Relaxed structures: P-43m Cu3TaS4(100) on Fm-3m Cs2PbCl6(100)

2 cells of Cu3TaS4(100) on 1 of Cs2PbCl6(100), with [01-1] along [011]; the film is strained by −4.8% and −4.8% in the plane and +2.2% along its normal. The learned potential PET-MAD placed the film on the substrate, for up to three pairs of terminations. DFT then relaxed up to 6 Å on each side of the interface, with the rest of the substrate held and the rest of the film rigid, and the same atoms of each slab alone.

The interface (24 Cl, 8 Cs, 24 Cu, 4 Pb, 32 S and 8 Ta atoms), relaxed in r2SCAN+rVV10:
100
Lattice="7.3373 0 0 0 7.3373 0 0 0 57.6" pbc="T T F"
Cl 3.666 3.662 6.733
Cs 3.661 7.33 7.037
Cl 1.885 1.861 9.313
Cl 5.452 1.857 9.311
Pb 3.671 3.663 9.296
Cl 1.885 5.463 9.311
Cl 5.454 5.464 9.308
Cl 3.673 3.666 11.837
Cs 0.005 3.665 11.905
Cs 3.672 7.333 11.971
Cl 7.335 7.334 12.007
Pb 0 0 14.551
Cl 1.799 1.799 14.551
Cl 5.538 1.799 14.551
Cl 1.799 5.538 14.551
Cl 5.538 5.538 14.551
Cl 0 0 17.095
Cs 3.669 0 17.145
Cs 0 3.669 17.145
Cl 3.669 3.669 17.195
Cl 1.87 1.87 19.739
Cl 5.468 1.87 19.739
Pb 3.669 3.669 19.739
Cl 1.87 5.468 19.739
Cl 5.468 5.468 19.739
Cl 3.683 3.67 22.288
Cs 7.33 3.673 22.336
Cs 3.681 0.001 22.365
Cl 7.278 0.005 22.353
Pb 0.041 0.007 24.882
Cl 1.839 1.805 24.866
Cl 1.833 5.539 24.866
Cl 5.622 1.815 25.085
Cl 5.615 5.544 25.09
Cl 0.347 0.009 27.544
Cs 0.348 3.676 27.486
Cu 6.204 0.009 29.136
S 2.062 1.807 30.306
S 5.759 1.864 30.339
S 5.734 5.498 30.338
S 2.038 5.555 30.307
Ta 2.055 3.681 31.618
Ta 5.713 0.012 31.749
Cu 0.275 1.793 31.733
Cu 3.869 1.826 31.693
Cu 0.246 5.541 31.73
Cu 3.84 5.565 31.697
S 3.903 3.692 33.031
S 0.225 -0.001 33.138
S 3.846 0.026 33.11
S 0.225 3.67 33.057
Cu 2.069 3.682 34.443
Cu 5.696 0.013 34.489
S 2.043 1.839 35.861
S 5.731 1.857 35.859
S 2.062 5.525 35.859
S 5.711 5.508 35.861
Ta 5.717 0.014 37.249
Cu 3.886 1.85 37.238
Ta 2.049 3.682 37.249
Cu 0.217 5.519 37.238
Cu 0.217 1.845 37.264
Cu 3.886 5.514 37.264
S 0.223 0 38.639
S 3.874 0.022 38.637
S 0.206 3.69 38.637
S 3.892 3.669 38.639
Cu 5.718 0.011 40.035
Cu 2.049 3.68 40.035
S 2.043 1.839 41.431
S 5.731 1.857 41.429
S 2.062 5.525 41.429
S 5.711 5.508 41.431
Ta 5.717 0.014 42.819
Cu 0.217 1.845 42.834
Cu 3.886 1.85 42.808
Ta 2.049 3.682 42.819
Cu 0.217 5.519 42.808
Cu 3.886 5.514 42.834
S 0.223 0 44.209
S 3.874 0.022 44.207
S 0.206 3.69 44.207
S 3.892 3.669 44.209
Cu 5.717 0.003 45.632
Cu 2.048 3.672 45.559
S 2.049 1.819 46.925
S 2.055 5.534 46.919
S 5.716 1.835 47.044
S 5.72 5.519 47.049
Ta 2.051 3.68 48.287
Cu 0.282 5.573 48.349
Cu 0.271 1.797 48.353
Cu 3.822 1.786 48.355
Cu 3.824 5.569 48.359
Ta 5.72 0.011 48.484
S 0.175 3.682 49.71
S 3.926 3.671 49.71
S 0.271 0.011 49.765
S 3.836 0.006 49.776
Cu 2.049 3.648 50.857

The strained slab of P-43m Cu3TaS4(100) alone (24 Cu, 32 S and 8 Ta atoms), relaxed in r2SCAN+rVV10:
64
Lattice="7.3373 0 0 0 7.3373 0 0 0 35.84" pbc="T T F"
Cu 5.706 0.022 7.086
S 2.211 1.804 8.193
S 5.892 1.882 8.232
S 5.525 5.495 8.226
S 1.875 5.567 8.192
Ta 2.042 3.686 9.476
Cu 0.453 1.609 9.616
Cu 4.028 1.996 9.584
Cu 0.053 5.374 9.576
Cu 3.633 5.758 9.619
Ta 5.71 0.017 9.664
S 0.213 3.527 10.912
S 3.872 3.844 10.913
S 3.857 0.188 11.024
S 0.23 7.181 11.02
Cu 2.043 3.684 12.32
Cu 5.714 0.013 12.383
S 5.728 1.857 13.749
S 2.059 5.526 13.749
S 2.04 1.84 13.75
S 5.708 5.508 13.75
Ta 5.715 0.014 15.138
Cu 3.883 1.85 15.127
Ta 2.046 3.683 15.138
Cu 0.214 5.519 15.127
Cu 0.214 1.845 15.153
Cu 3.883 5.514 15.153
S 0.22 0 16.529
S 3.872 0.022 16.527
S 0.203 3.691 16.527
S 3.889 3.669 16.529
Cu 5.715 0.011 17.924
Cu 2.046 3.68 17.924
S 2.04 1.84 19.32
S 5.728 1.857 19.319
S 2.059 5.526 19.319
S 5.708 5.508 19.32
Ta 5.715 0.014 20.708
Cu 0.214 1.845 20.723
Cu 3.883 1.85 20.697
Ta 2.046 3.683 20.708
Cu 0.214 5.519 20.697
Cu 3.883 5.514 20.723
S 0.22 0 22.098
S 3.872 0.022 22.096
S 0.203 3.691 22.096
S 3.889 3.669 22.098
Cu 2.045 3.672 23.448
Cu 5.714 0.004 23.522
S 2.046 1.82 24.814
S 2.053 5.534 24.808
S 5.713 1.835 24.933
S 5.717 5.519 24.938
Cu 0.268 1.797 26.242
Cu 3.82 1.786 26.244
Ta 2.048 3.68 26.177
Cu 0.279 5.573 26.238
Cu 3.821 5.569 26.249
Ta 5.717 0.011 26.373
S 0.172 3.682 27.599
S 3.923 3.672 27.6
S 0.268 0.011 27.654
S 3.834 0.007 27.665
Cu 2.046 3.649 28.746
